Relaxed point defects in Be2GaCuTe4 (I-4)

Each is one defect in a periodic cell, named by the atoms that it adds and removes. Nearby atoms may have rearranged, and its site needn't be the most stable one. Unless it was free, the lattice is the bulk crystal's, which may come from another functional.

Te in place of one Be atom (Be11Cu6Ga6Te25, charge +1, atomic moments summing to 0.7 μB), loosely relaxed in r2SCAN:
48
Lattice="2.9212 -8.7637 -5.8201 2.9212 8.7637 -5.8201 8.7637 -2.9212 5.8201" pbc="T T T"
Cu 8.779 0.007 -8.705
Be 5.894 -2.988 -8.617
Te 7.387 -1.589 -7.299
Te 4.395 1.619 -7.29
Te 4.389 -4.306 -7.241
Be 2.939 -2.912 -5.818
Be 8.794 -2.912 -5.795
Ga 5.925 0.032 -5.84
Ga 11.609 0.066 -5.788
Be 2.941 2.943 -5.824
Ga 5.913 5.754 -5.818
Ga 5.873 -5.87 -5.739
Te 4.352 -1.472 -4.385
Te 7.456 -4.325 -4.306
Te 10.103 -1.465 -4.289
Te 7.434 1.537 -4.297
Te 4.261 4.377 -4.319
Te 4.321 -7.299 -4.23
Te 12.956 -4.57 -3.915
Be 3.07 0.078 -3.028
Be 2.954 -5.824 -2.903
Be 8.746 -5.832 -2.896
Cu 5.876 -2.902 -2.91
Be 8.765 0.041 -2.896
Cu 5.868 2.984 -2.884
Cu 11.565 -2.815 -2.724
Te 10.038 -10.039 -1.769
Te 1.801 -1.609 -1.85
Te 7.241 -7.155 -1.485
Te 4.476 -4.517 -1.505
Te 7.287 -1.322 -1.494
Te 4.431 1.386 -1.498
Te 10.271 1.374 -1.476
Te 7.312 4.542 -1.465
Te 10.189 -4.5 -1.411
Te 11.269 5.32 -0.396
Be 5.847 -5.832 0.014
Ga 8.736 -2.883 0.041
Be 5.808 -0.019 -0.048
Ga 8.698 2.86 0.036
Te 4.436 -1.407 1.429
Te 10.368 -7.308 1.458
Te 7.159 -4.379 1.521
Te 10.373 -1.403 1.49
Te 7.095 1.397 1.486
Cu 8.745 -5.889 2.823
Be 5.745 -2.88 2.821
Cu 8.842 0.116 2.828

Te in place of one Ga atom (Be12Cu6Ga5Te25, charge +1), loosely relaxed in r2SCAN:
48
Lattice="2.9212 -8.7637 -5.8201 2.9212 8.7637 -5.8201 8.7637 -2.9212 5.8201" pbc="T T T"
Be 5.841 -2.976 -8.779
Te 7.546 -1.769 -7.496
Te 4.149 1.769 -7.5
Te 4.37 -4.269 -7.311
Te 5.844 -0.024 -5.854
Ga 5.842 -5.85 -5.803
Be 8.79 -2.99 -5.818
Be 14.579 -2.923 -5.805
Ga 11.68 -0.011 -5.825
Te 10.058 -1.491 -4.359
Te 4.249 -7.337 -4.313
Te 7.422 -4.358 -4.318
Te 13.265 -4.351 -4.298
Te 4.278 4.31 -4.348
Te 7.563 1.647 -4.165
Te 4.092 -1.676 -4.139
Cu 5.894 -8.749 -2.961
Be 2.921 -5.797 -2.965
Cu 11.626 -2.92 -2.957
Be 8.765 -5.852 -2.923
Cu 5.858 -2.966 -2.86
Be 2.865 0.007 -2.86
Be 8.801 -0.02 -2.872
Cu 5.835 2.941 -2.858
Te 10.253 -10.337 -1.489
Te 7.286 -7.191 -1.497
Te 4.394 -4.527 -1.47
Te 10.243 -4.493 -1.508
Te 1.404 -1.349 -1.453
Te 7.289 -1.347 -1.5
Te 4.401 1.338 -1.489
Te 10.248 1.374 -1.484
Te 7.314 4.491 -1.483
Be 11.649 -5.871 -0.047
Be 5.896 -5.818 -0.019
Ga 2.929 -2.917 0.012
Ga 8.774 -2.918 0.004
Be 5.861 0.002 -0.023
Be 11.642 0.037 0.004
Ga 8.759 2.909 0.035
Te 10.316 -7.247 1.476
Te 7.201 -4.403 1.505
Te 4.541 -1.428 1.469
Te 10.35 -1.428 1.497
Te 7.181 1.41 1.51
Cu 8.765 -5.827 2.925
Be 5.855 -2.913 2.904
Cu 8.776 -0.001 2.92

Cu in place of one Te atom (Be12Cu7Ga6Te23, charge -1), loosely relaxed in r2SCAN:
48
Lattice="2.9212 -8.7637 -5.8201 2.9212 8.7637 -5.8201 8.7637 -2.9212 5.8201" pbc="T T T"
Be 5.816 2.702 -8.885
Be 5.808 -2.969 -8.703
Te 7.312 -1.508 -7.387
Te 4.328 1.552 -7.326
Te 4.448 -4.339 -7.201
Be 2.994 -2.94 -5.851
Be 8.815 -2.841 -5.879
Ga 5.829 0.004 -5.811
Be 14.488 -2.89 -5.615
Ga 5.82 -6.026 -5.346
Cu 4.156 -7.442 -4.4
Te 10.137 -1.439 -4.365
Te 13.196 -4.41 -4.292
Te 7.562 -4.211 -4.345
Te 4.266 -1.485 -4.299
Te 7.428 1.518 -4.348
Te 4.253 4.342 -4.344
Cu 5.854 -8.73 -2.996
Be 8.8 -5.766 -2.958
Cu 5.873 -2.93 -2.914
Cu 11.646 -2.922 -2.92
Be 2.947 0.035 -2.867
Be 8.768 0.017 -2.941
Cu 5.833 2.928 -2.92
Te 7.262 -7.132 -1.583
Te 4.371 -4.577 -1.63
Te 10.263 -10.334 -1.472
Te 10.282 -4.511 -1.472
Te 7.293 -1.331 -1.498
Te 4.414 1.389 -1.464
Te 10.249 1.363 -1.515
Te 7.287 4.519 -1.524
Te 1.402 -1.267 -1.431
Ga 8.776 -8.71 -0.05
Be 5.815 -5.827 -0.066
Ga 2.895 -2.965 -0.079
Be 5.834 0.023 -0.058
Ga 8.794 -2.906 -0.009
Be 11.667 0.002 -0.018
Ga 8.722 2.899 0.014
Te 4.467 -1.43 1.421
Te 10.398 -7.297 1.469
Te 7.182 -4.406 1.462
Te 10.349 -1.408 1.51
Te 7.16 1.397 1.513
Cu 8.809 -5.814 2.91
Be 5.85 -2.898 2.899
Cu 8.791 0.041 2.959

Cu in place of one Te atom (Be12Cu7Ga6Te23, charge -3), relaxed in r2SCAN:
48
Lattice="2.9212 -8.7637 -5.8201 2.9212 8.7637 -5.8201 8.7637 -2.9212 5.8201" pbc="T T T"
Be 5.905 -2.756 -8.743
Be 6.138 2.547 -8.508
Cu 7.844 1.008 -8.218
Te 4.408 -4.211 -7.412
Te 7.426 -1.5 -7.278
Te 4.332 1.589 -7.149
Be 8.77 -2.987 -5.809
Ga 11.704 -0.069 -5.829
Ga 5.856 -0.043 -5.768
Be 8.781 2.904 -5.77
Ga 5.848 5.849 -5.798
Ga 5.369 -6.263 -5.634
Cu 3.769 -7.54 -4.417
Te 7.353 -4.448 -4.416
Te 13.677 -3.862 -4.31
Te 4.265 -1.584 -4.341
Te 10.111 -1.546 -4.295
Te 7.426 1.484 -4.254
Te 4.226 4.389 -4.3
Be 8.704 -5.876 -2.986
Be 2.967 -0.049 -2.964
Cu 11.779 2.722 -3.005
Be 8.686 5.846 -2.967
Cu 5.873 -3.014 -2.923
Cu 11.751 -2.898 -2.861
Be 8.796 -0.03 -2.868
Cu 5.812 2.939 -2.853
Te 10.226 -10.324 -1.631
Te 1.466 -1.435 -1.626
Te 7.262 -7.186 -1.462
Te 10.277 -4.567 -1.547
Te 7.265 -1.398 -1.496
Te 4.355 1.303 -1.514
Te 10.251 1.329 -1.469
Te 7.314 4.489 -1.466
Te 4.419 -4.527 -1.422
Be 11.718 -5.951 -0.071
Ga 8.784 -2.979 -0.034
Be 5.736 -0.075 -0.04
Be 11.627 0.025 0.043
Ga 8.905 3.035 0.355
Te 10.542 -7.527 1.476
Te 7.227 -4.458 1.526
Te 10.32 -1.459 1.502
Te 4.409 -1.387 1.515
Te 7.023 1.33 1.457
Cu 8.75 0.079 2.848
Be 8.88 -2.842 5.48

Cu in place of one Te atom (Be12Cu7Ga6Te23, charge -2, atomic moments summing to 0.6 μB), loosely relaxed in r2SCAN:
48
Lattice="2.9212 -8.7637 -5.8201 2.9212 8.7637 -5.8201 8.7637 -2.9212 5.8201" pbc="T T T"
Be 5.843 -2.848 -8.748
Be 6.096 2.571 -8.49
Cu 7.811 0.989 -8.255
Te 4.406 -4.242 -7.372
Te 7.354 -1.49 -7.34
Te 4.305 1.56 -7.188
Be 2.957 -3.03 -5.863
Be 8.729 -2.938 -5.821
Ga 5.821 -0.052 -5.765
Ga 11.7 -0.028 -5.822
Be 2.891 2.93 -5.76
Be 8.803 2.91 -5.79
Ga 5.489 -6.228 -5.712
Cu 3.844 -7.326 -4.465
Te 7.368 -4.431 -4.424
Te 13.351 -4.219 -4.371
Te 4.256 -1.588 -4.314
Te 10.106 -1.524 -4.306
Te 7.44 1.473 -4.292
Te 4.264 4.376 -4.295
Be 8.723 -5.831 -2.976
Cu 5.879 -3.01 -2.916
Cu 11.704 -2.933 -2.874
Be 2.971 -0.049 -2.926
Be 8.772 -0.03 -2.885
Cu 5.846 2.92 -2.885
Te 10.249 -10.335 -1.561
Te 7.256 -7.188 -1.509
Te 10.262 -4.566 -1.501
Te 1.467 -1.393 -1.536
Te 7.281 -1.403 -1.487
Te 4.425 1.292 -1.526
Te 10.262 1.339 -1.476
Te 7.29 4.511 -1.494
Te 4.422 -4.52 -1.417
Ga 8.794 -2.966 -0.004
Ga 2.971 -2.89 0.05
Be 5.81 -0.052 -0.032
Ga 8.792 2.964 0.064
Te 10.533 -7.502 1.507
Te 7.243 -4.462 1.534
Te 10.339 -1.454 1.525
Te 7.154 1.411 1.458
Te 4.462 -1.356 1.553
Cu 8.891 -5.991 2.856
Be 5.826 -2.907 2.861
Cu 8.764 0.048 2.887
Be 8.82 -2.888 5.668

Cu in place of one Ga atom (Be12Cu7Ga5Te24, charge -2), relaxed in r2SCAN:
48
Lattice="2.9212 -8.7637 -5.8201 2.9212 8.7637 -5.8201 8.7637 -2.9212 5.8201" pbc="T T T"
Be 5.839 -0.013 -11.628
Be 5.909 -2.912 -8.705
Cu 8.751 -0.04 -8.71
Be 5.778 2.899 -8.694
Te 4.363 -4.261 -7.308
Te 7.294 -1.563 -7.279
Te 4.388 1.55 -7.276
Be 8.724 -2.897 -5.883
Be 2.968 2.898 -5.883
Ga 5.839 -5.859 -5.811
Be 2.939 -2.892 -5.787
Cu 5.838 -0.01 -5.811
Ga 11.668 -0.005 -5.791
Be 8.725 2.876 -5.781
Ga 5.846 5.819 -5.807
Te 4.271 -1.465 -4.364
Te 7.403 1.446 -4.368
Te 4.25 -7.34 -4.301
Te 13.27 -4.35 -4.295
Te 7.416 -4.348 -4.327
Te 10.077 -1.506 -4.334
Te 4.268 4.327 -4.322
Be 2.934 -0.06 -2.953
Be 8.748 0.05 -2.957
Be 8.753 -5.841 -2.912
Cu 5.803 -2.911 -2.922
Cu 11.69 -2.875 -2.895
Cu 5.89 2.899 -2.929
Cu 11.687 2.923 -2.903
Te 10.249 -10.342 -1.486
Te 7.273 -7.196 -1.494
Te 4.408 -4.511 -1.489
Te 10.25 -4.492 -1.5
Te 1.433 -1.348 -1.477
Te 7.284 -1.344 -1.515
Te 4.406 1.339 -1.515
Te 10.255 1.34 -1.489
Te 7.28 4.498 -1.49
Ga 8.768 -2.908 0.007
Be 5.847 -0.007 -0.029
Ga 8.786 2.933 -0.002
Te 10.344 -7.267 1.487
Te 7.185 -4.415 1.49
Te 4.515 -1.426 1.487
Te 10.36 -1.421 1.491
Te 7.184 1.43 1.491
Be 5.844 -2.929 2.904
Cu 8.778 0.001 2.915

Cu in place of one Ga atom (Be12Cu7Ga5Te24, charge -1, atomic moments summing to 0.8 μB), relaxed in r2SCAN:
48
Lattice="2.9212 -8.7637 -5.8201 2.9212 8.7637 -5.8201 8.7637 -2.9212 5.8201" pbc="T T T"
Be 5.891 -2.913 -8.706
Cu 8.748 -0.038 -8.722
Be 5.798 2.899 -8.7
Te 4.363 -4.267 -7.316
Te 7.291 -1.548 -7.298
Te 4.392 1.54 -7.297
Be 8.721 -2.891 -5.858
Be 2.966 2.885 -5.856
Ga 5.843 -5.855 -5.822
Be 2.942 -2.906 -5.791
Cu 5.838 -0.011 -5.797
Ga 11.678 0.001 -5.801
Be 8.739 2.89 -5.785
Ga 5.846 5.826 -5.809
Be 2.919 8.756 -5.816
Te 4.271 -1.464 -4.373
Te 7.411 1.451 -4.38
Te 4.26 -7.338 -4.318
Te 7.413 -4.341 -4.331
Te 13.266 -4.347 -4.313
Te 10.079 -1.491 -4.327
Te 4.275 4.326 -4.323
Be 8.752 -5.842 -2.905
Cu 5.807 -2.911 -2.92
Cu 11.688 -2.882 -2.899
Be 2.934 -0.059 -2.929
Be 8.746 0.048 -2.92
Cu 5.883 2.893 -2.929
Cu 11.688 2.92 -2.906
Be 8.76 5.839 -2.908
Te 10.249 -10.339 -1.491
Te 7.27 -7.198 -1.498
Te 4.406 -4.504 -1.493
Te 10.248 -4.49 -1.499
Te 1.43 -1.352 -1.48
Te 7.28 -1.346 -1.507
Te 4.41 1.334 -1.514
Te 10.268 1.339 -1.486
Te 7.269 4.496 -1.497
Ga 8.765 -2.916 0.013
Be 5.843 -0.006 -0.019
Ga 8.777 2.928 0.002
Te 10.343 -7.266 1.49
Te 7.184 -4.416 1.499
Te 4.511 -1.426 1.49
Te 10.359 -1.429 1.494
Te 7.183 1.427 1.492
Cu 8.775 -0.004 2.911

Be in place of one Te atom (Be13Cu6Ga6Te23, charge +2), relaxed in r2SCAN:
48
Lattice="2.9212 -8.7637 -5.8201 2.9212 8.7637 -5.8201 8.7637 -2.9212 5.8201" pbc="T T T"
Be 5.821 -2.966 -8.593
Be 5.493 3.237 -8.386
Te 7.335 -1.385 -7.474
Te 4.268 1.577 -7.267
Te 4.415 -4.411 -7.11
Be 8.677 -2.828 -5.89
Be 2.966 -2.939 -5.827
Ga 5.852 0.027 -5.818
Ga 11.565 0.005 -5.787
Be 8.73 2.914 -5.797
Ga 5.816 5.716 -5.72
Ga 5.67 -6.133 -5.284
Te 7.412 -4.347 -4.337
Te 4.296 -1.503 -4.338
Te 10.031 -1.489 -4.305
Te 7.403 1.512 -4.297
Te 4.182 4.325 -4.253
Te 13.194 -4.401 -4.218
Cu 5.795 -8.385 -3.337
Be 3.013 0.048 -2.994
Be 8.764 -5.786 -2.904
Cu 5.872 -2.911 -2.915
Cu 11.614 -2.891 -2.904
Be 8.745 0.025 -2.891
Cu 11.596 2.914 -2.927
Cu 5.887 3.009 -2.938
Be 8.772 5.835 -2.781
Te 7.22 -7.137 -1.542
Te 4.408 -4.471 -1.496
Te 10.277 -4.516 -1.47
Te 7.316 -1.374 -1.487
Te 4.447 1.347 -1.473
Te 10.235 -10.293 -1.44
Te 1.524 -1.263 -1.373
Te 10.212 1.386 -1.443
Te 7.235 4.538 -1.445
Be 11.298 5.474 -0.213
Be 5.921 -0.018 -0.051
Ga 8.808 -2.932 0.02
Be 11.604 0.006 0.043
Ga 8.676 2.906 0.065
Be 2.923 0.289 0.179
Te 10.313 -7.245 1.486
Te 7.134 -4.349 1.51
Te 4.458 -1.385 1.469
Te 10.314 -1.416 1.554
Te 7.152 1.398 1.561
Cu 8.788 0.048 2.984

Be in place of one Te atom (Be13Cu6Ga6Te23, charge -2), loosely relaxed in r2SCAN:
48
Lattice="2.9212 -8.7637 -5.8201 2.9212 8.7637 -5.8201 8.7637 -2.9212 5.8201" pbc="T T T"
Be 5.845 -2.864 -8.765
Be 6.102 2.593 -8.559
Cu 7.763 1.077 -8.468
Te 7.359 -1.443 -7.4
Te 4.446 -4.257 -7.346
Te 4.332 1.553 -7.235
Be 2.995 -3.011 -5.866
Be 8.776 -2.886 -5.873
Be 2.971 -8.681 -5.848
Ga 5.831 -0.045 -5.78
Be 2.916 2.925 -5.79
Ga 5.607 -6.109 -5.585
Be 3.927 -7.249 -4.567
Te 7.45 -4.344 -4.423
Te 13.303 -4.292 -4.394
Te 4.27 -1.559 -4.302
Te 10.141 -1.495 -4.345
Te 7.442 1.483 -4.312
Te 4.28 4.374 -4.326
Be 8.753 -5.811 -2.98
Cu 5.897 -2.983 -2.917
Cu 11.711 -2.941 -2.905
Be 2.965 -0.026 -2.895
Be 8.793 -0.018 -2.917
Cu 5.842 2.915 -2.894
Te 10.263 -10.368 -1.578
Te 7.241 -7.176 -1.563
Te 10.283 -4.555 -1.499
Te 4.432 -4.509 -1.45
Te 1.445 -1.363 -1.514
Te 7.31 -1.375 -1.495
Te 4.414 1.331 -1.485
Te 10.275 1.339 -1.496
Te 7.308 4.507 -1.522
Ga 8.805 -8.786 -0.07
Be 5.889 -5.844 0.003
Ga 8.814 -2.951 -0.007
Ga 2.974 -2.878 0.01
Be 5.823 -0.04 -0.034
Ga 8.776 2.933 0.04
Te 10.562 -7.509 1.476
Te 7.269 -4.474 1.507
Te 4.485 -1.376 1.526
Te 10.361 -1.441 1.515
Te 7.169 1.401 1.469
Be 5.85 -2.919 2.829
Cu 8.926 -5.979 2.86
Cu 8.79 0.041 2.905

Be in place of one Te atom (Be13Cu6Ga6Te23, charge -4), loosely relaxed in r2SCAN:
48
Lattice="2.9212 -8.7637 -5.8201 2.9212 8.7637 -5.8201 8.7637 -2.9212 5.8201" pbc="T T T"
Be 5.78 -2.909 -8.679
Te 7.368 -1.517 -7.387
Te 4.315 1.635 -7.304
Te 4.407 -4.265 -7.248
Be 2.963 -2.94 -5.861
Ga 5.848 0.02 -5.875
Be 8.748 -2.892 -5.816
Be 3.302 -8.666 -5.555
Ga 5.44 -6.465 -5.254
Te 7.428 -4.372 -4.43
Te 4.291 -1.481 -4.351
Te 10.128 -1.449 -4.368
Te 7.428 1.53 -4.353
Te 13.348 -4.258 -4.328
Te 4.244 4.376 -4.309
Be 3.959 -7.397 -3.924
Cu 5.612 -8.669 -3.503
Be 2.906 -5.883 -3.046
Be 8.681 -5.821 -2.973
Cu 5.886 -2.965 -2.952
Be 8.785 0.01 -2.952
Cu 11.674 -2.903 -2.909
Be 2.989 0.017 -2.89
Cu 5.833 2.934 -2.875
Te 7.116 -7.27 -1.71
Te 4.386 -4.575 -1.601
Te 10.251 -4.539 -1.521
Te 1.45 -1.277 -1.48
Te 7.301 -1.345 -1.525
Te 10.237 1.381 -1.48
Te 7.316 4.53 -1.493
Te 10.39 -10.388 -1.421
Te 4.406 1.349 -1.447
Ga 8.832 -8.648 -0.122
Be 5.838 -5.866 -0.14
Ga 3.001 -2.93 -0.06
Be 5.853 -0.003 -0.06
Ga 8.805 -2.927 -0.027
Be 11.666 0.011 0.027
Ga 8.778 2.975 0.11
Te 7.167 -4.441 1.422
Te 10.376 -7.176 1.528
Te 4.598 -1.433 1.489
Te 10.341 -1.411 1.524
Te 7.162 1.404 1.505
Cu 8.764 -5.782 2.926
Be 5.932 -2.897 2.923
Cu 8.774 0.054 2.97

Be in place of one Te atom (Be13Cu6Ga6Te23, charge +1, atomic moments summing to 0.6 μB), relaxed in r2SCAN:
48
Lattice="2.9212 -8.7637 -5.8201 2.9212 8.7637 -5.8201 8.7637 -2.9212 5.8201" pbc="T T T"
Be 5.803 -2.979 -8.589
Be 5.547 3.212 -8.386
Te 7.332 -1.396 -7.471
Te 4.272 1.582 -7.261
Te 4.39 -4.386 -7.102
Be 8.686 -2.829 -5.89
Be 2.948 -2.939 -5.792
Ga 5.853 0.023 -5.817
Ga 11.581 0.026 -5.817
Be 8.748 2.902 -5.795
Ga 5.835 5.688 -5.772
Ga 5.64 -6.146 -5.278
Te 7.413 -4.347 -4.365
Te 4.289 -1.493 -4.326
Te 10.037 -1.485 -4.306
Te 7.405 1.505 -4.289
Te 13.205 -4.387 -4.227
Te 4.155 4.3 -4.231
Cu 5.784 -8.358 -3.356
Be 2.989 0.06 -2.987
Be 8.74 -5.779 -2.9
Cu 5.88 -2.914 -2.927
Cu 11.614 -2.894 -2.897
Be 8.744 0.012 -2.886
Cu 11.608 2.916 -2.914
Cu 5.88 3 -2.925
Be 8.769 5.854 -2.802
Te 7.182 -7.125 -1.558
Te 4.489 -4.563 -1.537
Te 10.268 -4.519 -1.459
Te 7.305 -1.375 -1.479
Te 4.449 1.33 -1.469
Te 7.245 4.541 -1.456
Te 10.253 -10.31 -1.44
Te 1.497 -1.226 -1.392
Te 10.211 1.384 -1.442
Be 11.321 5.503 -0.225
Ga 8.793 -2.935 0.027
Be 5.919 -0.015 -0.026
Be 11.6 0.006 0.053
Ga 8.683 2.92 0.066
Be 2.895 0.289 0.17
Te 10.328 -7.25 1.528
Te 7.138 -4.359 1.517
Te 10.303 -1.41 1.541
Te 4.481 -1.35 1.483
Te 7.154 1.419 1.566
Cu 8.784 0.055 2.984

Be in place of one Te atom (Be13Cu6Ga6Te23, charge -1, atomic moments summing to 0.5 μB), loosely relaxed in r2SCAN:
48
Lattice="2.9212 -8.7637 -5.8201 2.9212 8.7637 -5.8201 8.7637 -2.9212 5.8201" pbc="T T T"
Be 5.87 -2.864 -8.764
Be 6.08 2.605 -8.525
Cu 7.72 0.998 -8.445
Te 4.433 -4.237 -7.377
Te 7.35 -1.452 -7.382
Te 4.33 1.547 -7.22
Be 2.979 -3.009 -5.872
Be 8.757 -2.902 -5.869
Ga 5.828 -0.049 -5.762
Be 2.921 2.926 -5.779
Ga 5.624 -6.084 -5.744
Be 4.021 -7.133 -4.544
Te 7.397 -4.387 -4.443
Te 13.303 -4.287 -4.358
Te 4.262 -1.57 -4.308
Te 10.118 -1.514 -4.324
Te 7.451 1.479 -4.308
Te 4.289 4.369 -4.313
Be 8.737 -5.82 -2.99
Cu 5.893 -2.989 -2.927
Cu 11.701 -2.934 -2.885
Be 2.973 -0.022 -2.919
Be 8.783 -0.021 -2.902
Cu 5.866 2.919 -2.9
Te 10.281 -10.326 -1.554
Te 7.235 -7.184 -1.56
Te 10.265 -4.559 -1.506
Te 1.481 -1.365 -1.501
Te 7.302 -1.389 -1.499
Te 4.429 1.331 -1.513
Te 10.287 1.338 -1.492
Te 7.309 4.518 -1.524
Te 4.444 -4.506 -1.44
Ga 8.764 -8.792 -0.037
Be 5.897 -5.846 0.016
Ga 8.81 -2.95 -0.007
Ga 2.984 -2.898 0.046
Be 5.84 -0.032 -0.04
Ga 8.79 2.949 -0.001
Te 7.19 1.432 1.449
Te 10.551 -7.512 1.479
Te 7.275 -4.467 1.521
Te 4.49 -1.365 1.529
Te 10.356 -1.443 1.515
Cu 8.92 -5.971 2.876
Be 5.869 -2.914 2.852
Cu 8.789 0.055 2.881
Be 8.78 -2.914 5.744

Be in place of one Te atom (Be13Cu6Ga6Te23, charge -3, atomic moments summing to 0.5 μB), loosely relaxed in r2SCAN:
48
Lattice="2.9212 -8.7637 -5.8201 2.9212 8.7637 -5.8201 8.7637 -2.9212 5.8201" pbc="T T T"
Be 6.341 -0.14 -11.211
Cu 8.023 -0.318 -9.675
Be 5.793 -2.98 -8.652
Te 7.334 -1.533 -7.374
Te 4.332 1.627 -7.309
Te 4.387 -4.304 -7.214
Ga 5.837 0.027 -5.855
Be 2.942 -2.936 -5.826
Be 8.775 -2.867 -5.838
Be 2.914 2.934 -5.802
Ga 5.627 -6.121 -5.44
Te 7.474 -4.31 -4.392
Te 10.136 -1.445 -4.358
Te 7.443 1.522 -4.353
Te 13.303 -4.364 -4.282
Te 4.28 -1.477 -4.327
Te 4.256 4.367 -4.313
Be 4.134 -7.184 -4.145
Be 2.935 -5.907 -3.018
Be 8.715 -5.804 -2.93
Cu 5.881 -2.937 -2.927
Cu 11.691 -2.9 -2.909
Be 2.971 0.022 -2.876
Be 8.775 0.008 -2.938
Cu 5.861 2.939 -2.901
Te 7.158 -7.203 -1.65
Te 4.409 -4.577 -1.601
Te 10.265 -4.505 -1.498
Te 1.449 -1.326 -1.501
Te 7.296 -1.338 -1.491
Te 4.431 1.37 -1.468
Te 10.24 1.376 -1.486
Te 7.312 4.541 -1.5
Te 10.396 -10.386 -1.358
Ga 8.8 -8.683 -0.123
Be 5.859 -5.84 -0.104
Ga 3.026 -2.935 -0.055
Ga 8.803 -2.915 0.01
Be 5.837 0.021 -0.023
Ga 8.762 2.954 0.06
Te 10.336 -7.217 1.5
Te 7.154 -4.387 1.461
Te 4.54 -1.369 1.535
Te 10.349 -1.399 1.531
Te 7.18 1.429 1.519
Cu 8.742 -5.798 2.895
Be 5.922 -2.836 2.969
Cu 8.753 0.023 2.978

Be in place of one Ga atom (Be13Cu6Ga5Te24, charge -1), relaxed in r2SCAN:
48
Lattice="2.9212 -8.7637 -5.8201 2.9212 8.7637 -5.8201 8.7637 -2.9212 5.8201" pbc="T T T"
Be 5.873 -2.89 -8.698
Cu 8.738 -0.026 -8.693
Be 5.814 2.885 -8.695
Te 4.361 -4.267 -7.312
Te 7.247 -1.504 -7.223
Te 4.442 1.504 -7.222
Be 2.952 2.887 -5.853
Ga 5.843 -5.852 -5.81
Be 2.962 -2.895 -5.8
Be 8.732 -2.886 -5.848
Be 5.842 -0.003 -5.819
Ga 11.692 0.004 -5.803
Be 8.714 2.879 -5.818
Ga 5.844 5.828 -5.811
Te 4.34 -1.411 -4.413
Te 7.347 1.402 -4.42
Te 4.258 -7.344 -4.316
Te 7.423 -4.347 -4.323
Te 13.267 -4.343 -4.313
Te 10.113 -1.498 -4.316
Te 4.255 4.352 -4.314
Be 2.954 -0.031 -2.958
Be 8.728 0.017 -2.958
Be 8.761 -5.845 -2.913
Cu 5.819 -2.896 -2.936
Cu 11.709 -2.894 -2.867
Cu 5.867 2.89 -2.945
Cu 11.686 2.917 -2.909
Be 8.753 5.83 -2.916
Te 10.248 -10.347 -1.495
Te 7.278 -7.196 -1.494
Te 4.407 -4.491 -1.508
Te 10.253 -4.503 -1.49
Te 1.451 -1.349 -1.507
Te 7.274 -1.35 -1.495
Te 4.408 1.343 -1.503
Te 10.246 1.329 -1.507
Te 7.258 4.492 -1.502
Ga 8.759 -2.929 0.009
Be 0.008 -0.013 -0.011
Be 5.835 -0.008 -0.01
Ga 8.776 2.929 -0.004
Te 10.367 -7.27 1.508
Te 7.162 -4.435 1.492
Te 4.493 -1.427 1.505
Te 10.345 -1.43 1.496
Te 7.185 1.428 1.493
Cu 8.77 -0.001 2.914

Ga in place of one Te atom (Be12Cu6Ga7Te23, charge +3), loosely relaxed in r2SCAN:
48
Lattice="2.9212 -8.7637 -5.8201 2.9212 8.7637 -5.8201 8.7637 -2.9212 5.8201" pbc="T T T"
Be 5.827 -2.919 -8.795
Cu 8.973 -0.161 -8.523
Be 5.613 3.164 -8.467
Te 4.343 -4.283 -7.345
Te 7.253 -1.54 -7.336
Te 4.321 1.558 -7.324
Ga 6.097 -5.652 -6.026
Be 2.949 -2.892 -5.851
Be 8.793 -2.866 -5.863
Ga 11.671 -0.059 -5.791
Ga 5.817 0.051 -5.77
Be 8.727 2.93 -5.791
Ga 5.803 5.821 -5.787
Te 7.443 -4.285 -4.305
Te 13.226 -4.341 -4.335
Te 4.263 -1.49 -4.333
Te 10.075 -1.475 -4.311
Te 7.399 1.518 -4.292
Te 4.231 4.329 -4.332
Ga 4.657 -7.398 -3.878
Be 2.899 0.011 -2.981
Be 8.8 -5.818 -2.94
Cu 5.84 -2.888 -2.914
Cu 11.653 -2.906 -2.935
Be 8.74 0.019 -2.901
Cu 5.807 2.938 -2.887
Be 8.758 5.823 -2.908
Te 10.252 -10.314 -1.542
Te 7.295 -7.12 -1.478
Te 4.429 -4.471 -1.495
Te 10.268 -4.495 -1.512
Te 1.474 -1.381 -1.546
Te 7.286 -1.351 -1.497
Te 4.412 1.287 -1.511
Te 10.244 1.358 -1.514
Te 7.256 4.515 -1.502
Be 11.365 5.457 -0.362
Ga 8.771 -2.931 -0.014
Be 5.892 0 -0.022
Be 11.633 0.012 -0.015
Ga 8.721 2.899 -0.028
Te 10.392 -7.298 1.431
Te 4.504 -1.423 1.446
Te 7.183 -4.413 1.484
Te 10.33 -1.426 1.47
Te 7.172 1.429 1.495
Cu 8.768 -5.876 2.868
Cu 8.772 0.009 2.861

Ga in place of one Te atom (Be12Cu6Ga7Te23, charge -1), relaxed in r2SCAN:
48
Lattice="2.9212 -8.7637 -5.8201 2.9212 8.7637 -5.8201 8.7637 -2.9212 5.8201" pbc="T T T"
Be 5.775 -2.929 -8.75
Cu 8.885 -0.072 -8.584
Be 5.917 2.811 -8.594
Te 7.265 -1.525 -7.354
Te 4.395 -4.298 -7.287
Te 4.296 1.598 -7.256
Be 2.959 -2.96 -5.859
Be 8.752 -2.897 -5.847
Ga 5.795 0.019 -5.79
Ga 5.684 -6.076 -5.581
Ga 3.895 -7.293 -4.352
Te 7.442 -4.326 -4.383
Te 13.235 -4.342 -4.364
Te 4.253 -1.515 -4.313
Te 10.102 -1.477 -4.348
Te 7.419 1.51 -4.334
Te 4.235 4.366 -4.323
Be 8.773 -5.782 -2.967
Cu 5.872 -2.938 -2.925
Cu 11.687 -2.905 -2.917
Be 2.942 0.004 -2.904
Be 8.758 0.006 -2.929
Cu 5.827 2.935 -2.917
Te 10.238 -10.342 -1.505
Te 7.283 -7.111 -1.512
Te 4.399 -4.477 -1.487
Te 10.273 -4.508 -1.499
Te 1.419 -1.354 -1.536
Te 7.287 -1.347 -1.502
Te 4.407 1.359 -1.504
Te 10.233 1.356 -1.506
Te 7.265 4.524 -1.519
Be 5.83 0.023 -0.064
Ga 8.779 -8.754 -0.009
Be 5.824 -5.81 -0.007
Ga 2.889 -2.91 -0.021
Ga 8.785 -2.921 -0.013
Be 0.03 -0.007 -0.001
Be 11.632 0.012 0.024
Ga 8.73 2.926 0.014
Te 10.424 -7.342 1.493
Te 7.186 -4.405 1.489
Te 4.48 -1.385 1.454
Te 10.321 -1.419 1.524
Te 7.154 1.415 1.485
Cu 8.792 -5.885 2.86
Be 5.826 -2.89 2.893
Cu 8.747 0.037 2.931
